Relaxed point defects in BaPdBi (Pnma)

Each is one defect in a periodic cell, named by the atoms that it adds and removes. Nearby atoms may have rearranged, and its site needn't be the most stable one. Unless it was free, the lattice is the bulk crystal's, which may come from another functional.

One Bi vacancy (Ba16Bi15Pd16), relaxed in r2SCAN:
47
Lattice="-8.4064 0 8.1695 0 -10.0852 -8.1695 16.8129 -20.1703 -16.339" pbc="T T T"
Bi 14.31 -28.995 -21.136
Pd 14.185 -26.433 -19.752
Ba 12.752 -23.923 -17.873
Pd 9.803 -26.105 -17.184
Bi 15.285 -21.447 -17.108
Pd 9.962 -21.464 -16.999
Bi 9.909 -23.871 -15.505
Ba 12.476 -21.322 -14.709
Ba 8.353 -26.632 -13.984
Ba 8.26 -21.358 -13.784
Bi 5.72 -23.968 -13.064
Bi 5.784 -18.91 -12.987
Pd 10.79 -18.91 -12.887
Pd 5.734 -21.466 -11.592
Pd 5.734 -16.353 -11.592
Bi 11.111 -16.393 -11.48
Ba 8.508 -13.8 -10.762
Ba 8.612 -18.91 -10.528
Ba 4.351 -18.91 -9.745
Ba 4.345 -13.897 -9.704
Pd 1.396 -11.714 -9.015
Bi 6.878 -16.372 -8.938
Bi 6.859 -11.356 -8.895
Pd 1.555 -16.355 -8.83
Pd 6.561 -18.91 -7.552
Pd 6.931 -13.875 -7.469
Bi 1.519 -18.91 -7.439
Bi 1.502 -13.948 -7.336
Ba 4.027 -11.314 -6.608
Ba 4.069 -16.497 -6.54
Ba -0.054 -11.188 -5.815
Ba -0.146 -16.462 -5.615
Bi -2.687 -13.851 -4.894
Pd 2.748 -13.9 -4.765
Pd 2.945 -8.825 -4.467
Pd -2.628 -11.386 -3.413
Bi 2.661 -11.384 -3.347
Bi 2.661 -6.265 -3.347
Ba 0.102 -3.849 -2.593
Ba 0.158 -8.825 -2.432
Ba -3.982 -8.825 -1.671
Bi -1.547 -6.293 -0.726
Pd -1.65 -8.825 0.667
Pd -1.475 -3.774 0.701
Ba -4.379 -6.335 1.562
Pd -5.658 -3.749 3.404
Bi -5.701 -1.256 4.859
